Relaxed structures: Fd-3m Si(111) on P63/mmc GaSe(0001)

7 cells of Si(111) on 7 of GaSe(0001), with [1-32] along [5-4-10]; the film is strained by −2.2% and −2.2% in the plane and +1.1% along its normal. The learned potential PET-MAD placed the film on the substrate, for up to three pairs of terminations. DFT then relaxed up to 6 Å on each side of the interface, with the rest of the substrate held and the rest of the film rigid, and the same atoms of each slab alone.

The interface (Ga42H7Se42Si112), relaxed in r2SCAN+rVV10:
203
Lattice="-1.8787 9.7623 0 -7.515 -6.5082 0 0 0 61.44" pbc="T T F"
Se -7.516 -4.335 6.654
Se -5.637 -1.081 6.654
Se -1.88 -1.081 6.654
Se -7.516 2.173 6.654
Se -3.759 2.173 6.654
Se -5.637 5.427 6.654
Se -1.88 5.427 6.654
Ga -7.517 -2.167 7.818
Ga -3.76 -2.167 7.818
Ga -5.638 1.087 7.818
Ga -1.881 1.087 7.818
Ga -7.517 4.341 7.818
Ga -3.76 4.341 7.818
Ga -1.881 7.596 7.818
Ga -7.514 -2.17 10.258
Ga -3.756 -2.17 10.258
Ga -5.635 1.085 10.258
Ga -1.878 1.085 10.258
Ga -7.514 4.339 10.258
Ga -3.756 4.339 10.258
Ga -1.878 7.593 10.258
Se -7.515 -4.339 11.42
Se -5.636 -1.085 11.42
Se -1.879 -1.085 11.42
Se -7.515 2.169 11.42
Se -3.758 2.169 11.42
Se -5.636 5.423 11.42
Se -1.879 5.423 11.42
Se -7.515 -2.169 14.679
Se -3.758 -2.169 14.679
Se -5.636 1.085 14.679
Se -1.879 1.085 14.679
Se -7.515 4.339 14.679
Se -3.757 4.339 14.679
Se -1.879 7.593 14.679
Ga -7.515 -4.339 15.839
Ga -5.636 -1.085 15.839
Ga -1.879 -1.085 15.839
Ga -7.515 2.169 15.839
Ga -3.758 2.169 15.839
Ga -5.636 5.423 15.839
Ga -1.879 5.423 15.839
Ga -7.515 -4.339 18.272
Ga -5.636 -1.085 18.272
Ga -1.879 -1.085 18.272
Ga -7.515 2.169 18.272
Ga -3.758 2.169 18.272
Ga -5.636 5.423 18.272
Ga -1.879 5.423 18.272
Se -7.515 -2.169 19.431
Se -3.758 -2.169 19.431
Se -5.636 1.085 19.431
Se -1.879 1.085 19.431
Se -7.515 4.339 19.431
Se -3.757 4.339 19.431
Se -1.879 7.593 19.431
Se -7.515 -4.339 22.691
Se -5.636 -1.085 22.691
Se -1.879 -1.085 22.691
Se -7.515 2.169 22.691
Se -3.758 2.169 22.691
Se -5.636 5.423 22.691
Se -1.879 5.423 22.691
Ga -3.759 4.339 23.814
Ga -7.518 -2.175 23.86
Ga -3.754 -2.166 23.863
Ga -5.641 1.092 23.863
Ga -1.874 1.088 23.862
Ga -7.517 4.332 23.859
Ga -1.881 7.596 23.867
Ga -3.764 4.345 26.207
Ga -7.499 -2.155 26.311
Ga -3.797 -2.149 26.312
Ga -5.642 1.072 26.316
Ga -1.906 1.095 26.318
Ga -7.519 4.371 26.317
Ga -1.873 7.58 26.332
Se -3.777 2.201 27.449
Se -5.616 5.428 27.437
Se -5.649 -1.075 27.535
Se -1.875 -1.114 27.545
Se -1.891 5.398 27.45
Se -7.562 -4.332 27.553
Se -7.51 2.219 27.57
Si -4.972 -3.079 30.058
Si -7.889 -0.718 30.093
Si -4.384 0.633 30.108
Si -3.875 4.365 30.164
Si -0.916 2.088 30.267
Si -7.329 2.947 30.264
Si -3.365 8.07 30.297
Si -7.066 -2.703 30.924
Si -3.669 -1.389 30.931
Si -0.113 0.039 30.927
Si -6.514 0.915 30.936
Si -3.105 2.35 30.942
Si -6.01 4.723 30.923
Si -2.501 6.032 30.935
Si -7.112 -2.761 33.284
Si -3.614 -1.373 33.288
Si -0.129 0.027 33.298
Si -6.57 0.961 33.293
Si -3.068 2.353 33.297
Si -6.042 4.659 33.282
Si -2.553 6.081 33.29
Si -6.302 -4.773 34.106
Si -5.764 -1.058 34.102
Si -2.277 0.334 34.109
Si -8.717 1.266 34.11
Si -5.221 2.659 34.108
Si -1.738 4.065 34.106
Si -4.7 6.37 34.103
Si -6.3 -4.778 36.459
Si -5.763 -1.059 36.459
Si -2.274 0.335 36.459
Si -8.715 1.265 36.459
Si -5.226 2.66 36.459
Si -1.737 4.054 36.459
Si -4.689 6.379 36.459
Si -4.958 -3.074 37.28
Si -7.91 -0.749 37.28
Si -4.421 0.645 37.28
Si -0.932 2.04 37.28
Si -7.374 2.969 37.28
Si -3.885 4.364 37.28
Si -3.348 8.083 37.28
Si -4.958 -3.074 39.63
Si -7.91 -0.749 39.63
Si -4.421 0.645 39.63
Si -0.932 2.04 39.63
Si -7.373 2.97 39.63
Si -3.884 4.364 39.63
Si -3.347 8.083 39.63
Si -7.105 -2.764 40.451
Si -3.616 -1.369 40.451
Si -0.127 0.025 40.451
Si -6.568 0.955 40.451
Si -3.079 2.35 40.451
Si -6.032 4.674 40.451
Si -2.543 6.069 40.451
Si -7.105 -2.764 42.801
Si -3.616 -1.369 42.801
Si -0.127 0.026 42.801
Si -6.568 0.955 42.801
Si -3.079 2.35 42.801
Si -6.031 4.674 42.801
Si -2.542 6.069 42.801
Si -6.3 -4.778 43.622
Si -5.763 -1.059 43.622
Si -2.274 0.335 43.622
Si -8.716 1.265 43.622
Si -5.227 2.66 43.622
Si -1.737 4.054 43.622
Si -4.69 6.379 43.622
Si -6.3 -4.778 45.973
Si -5.763 -1.059 45.973
Si -2.274 0.335 45.973
Si -8.715 1.265 45.973
Si -5.226 2.66 45.973
Si -1.737 4.054 45.973
Si -4.689 6.379 45.973
Si -4.958 -3.074 46.793
Si -7.91 -0.749 46.793
Si -4.421 0.645 46.793
Si -0.932 2.04 46.793
Si -7.374 2.969 46.793
Si -3.885 4.364 46.793
Si -3.348 8.083 46.793
Si -4.955 -3.067 49.138
Si -7.907 -0.743 49.138
Si -4.418 0.652 49.138
Si -0.929 2.046 49.138
Si -7.371 2.976 49.138
Si -3.882 4.371 49.138
Si -3.345 8.09 49.138
Si -7.104 -2.756 49.954
Si -3.615 -1.362 49.954
Si -0.126 0.033 49.954
Si -6.567 0.963 49.954
Si -3.078 2.357 49.954
Si -6.031 4.682 49.954
Si -2.542 6.076 49.954
Si -7.106 -2.747 52.299
Si -3.617 -1.352 52.299
Si -0.128 0.042 52.299
Si -6.569 0.972 52.299
Si -3.08 2.366 52.299
Si -6.032 4.691 52.299
Si -2.543 6.085 52.299
Si -6.3 -4.762 53.094
Si -5.763 -1.043 53.094
Si -2.274 0.352 53.094
Si -8.716 1.282 53.094
Si -5.227 2.676 53.094
Si -1.738 4.071 53.094
Si -4.69 6.395 53.094
H -6.299 -4.758 54.589
H -5.762 -1.039 54.589
H -2.273 0.356 54.589
H -8.714 1.285 54.589
H -5.225 2.68 54.589
H -1.736 4.075 54.589
H -4.689 6.399 54.589

The strained slab of Fd-3m Si(111) alone (H7Si112), relaxed in r2SCAN+rVV10:
119
Lattice="-1.8787 9.7623 0 -7.515 -6.5082 0 0 0 38.4" pbc="T T F"
Si -4.967 -3.044 6.614
Si -7.876 -0.76 7.428
Si -4.407 0.612 7.396
Si -0.904 2.108 7.389
Si -7.375 3.045 7.365
Si -3.948 4.392 7.428
Si -3.405 8.088 7.362
Si -6.911 -2.769 7.872
Si -3.739 -1.511 7.877
Si -0.158 0.044 7.948
Si -6.125 4.881 7.856
Si -6.564 1.006 7.964
Si -3.085 2.365 7.984
Si -2.542 6.082 7.967
Si -7.12 -2.765 10.25
Si -6.049 4.679 10.238
Si -3.639 -1.369 10.25
Si -0.144 0.034 10.322
Si -6.585 0.945 10.334
Si -3.101 2.349 10.345
Si -2.572 6.066 10.336
Si -6.306 -4.767 11.103
Si -5.776 -1.076 11.11
Si -2.301 0.319 11.106
Si -8.736 1.267 11.118
Si -5.257 2.677 11.104
Si -1.736 4.054 11.107
Si -4.727 6.383 11.108
Si -6.319 -4.779 13.463
Si -5.782 -1.06 13.463
Si -2.293 0.335 13.463
Si -8.735 1.264 13.463
Si -5.245 2.659 13.463
Si -1.756 4.054 13.463
Si -4.709 6.378 13.463
Si -4.977 -3.075 14.283
Si -7.93 -0.75 14.283
Si -4.441 0.644 14.283
Si -0.951 2.039 14.283
Si -7.393 2.969 14.283
Si -3.904 4.363 14.283
Si -3.367 8.082 14.283
Si -4.977 -3.074 16.634
Si -7.929 -0.75 16.634
Si -4.44 0.645 16.634
Si -0.951 2.039 16.634
Si -7.393 2.969 16.634
Si -3.903 4.364 16.634
Si -3.367 8.083 16.634
Si -7.124 -2.764 17.454
Si -3.635 -1.37 17.454
Si -0.146 0.025 17.454
Si -6.588 0.954 17.454
Si -3.099 2.349 17.454
Si -6.051 4.673 17.454
Si -2.562 6.068 17.454
Si -7.124 -2.764 19.805
Si -3.635 -1.37 19.805
Si -0.146 0.025 19.805
Si -6.587 0.955 19.805
Si -3.098 2.349 19.805
Si -6.051 4.674 19.805
Si -2.562 6.068 19.805
Si -6.319 -4.779 20.625
Si -5.783 -1.06 20.625
Si -2.293 0.335 20.625
Si -8.735 1.264 20.625
Si -5.246 2.659 20.625
Si -1.757 4.053 20.625
Si -4.709 6.378 20.625
Si -6.319 -4.779 22.976
Si -5.782 -1.06 22.976
Si -2.293 0.335 22.976
Si -8.735 1.264 22.976
Si -5.245 2.659 22.976
Si -1.756 4.054 22.976
Si -4.709 6.378 22.976
Si -4.977 -3.075 23.797
Si -7.93 -0.75 23.797
Si -4.441 0.644 23.797
Si -0.951 2.039 23.797
Si -7.393 2.969 23.797
Si -3.904 4.363 23.797
Si -3.367 8.082 23.797
Si -4.974 -3.068 26.142
Si -7.927 -0.743 26.142
Si -4.438 0.651 26.142
Si -0.948 2.046 26.142
Si -7.39 2.975 26.142
Si -3.901 4.37 26.142
Si -3.364 8.089 26.142
Si -7.123 -2.757 26.958
Si -3.634 -1.362 26.958
Si -0.145 0.032 26.958
Si -6.587 0.962 26.958
Si -3.097 2.357 26.958
Si -6.05 4.681 26.958
Si -2.561 6.075 26.958
Si -7.125 -2.748 29.303
Si -3.636 -1.353 29.303
Si -0.147 0.041 29.303
Si -6.588 0.971 29.303
Si -3.099 2.366 29.303
Si -6.052 4.69 29.303
Si -2.562 6.085 29.303
Si -6.319 -4.762 30.097
Si -5.783 -1.043 30.097
Si -2.294 0.351 30.097
Si -8.735 1.281 30.097
Si -5.246 2.676 30.097
Si -1.757 4.07 30.097
Si -4.709 6.394 30.097
H -6.318 -4.759 31.593
H -5.781 -1.04 31.593
H -2.292 0.355 31.593
H -8.734 1.285 31.593
H -5.245 2.679 31.593
H -1.755 4.074 31.593
H -4.708 6.398 31.593
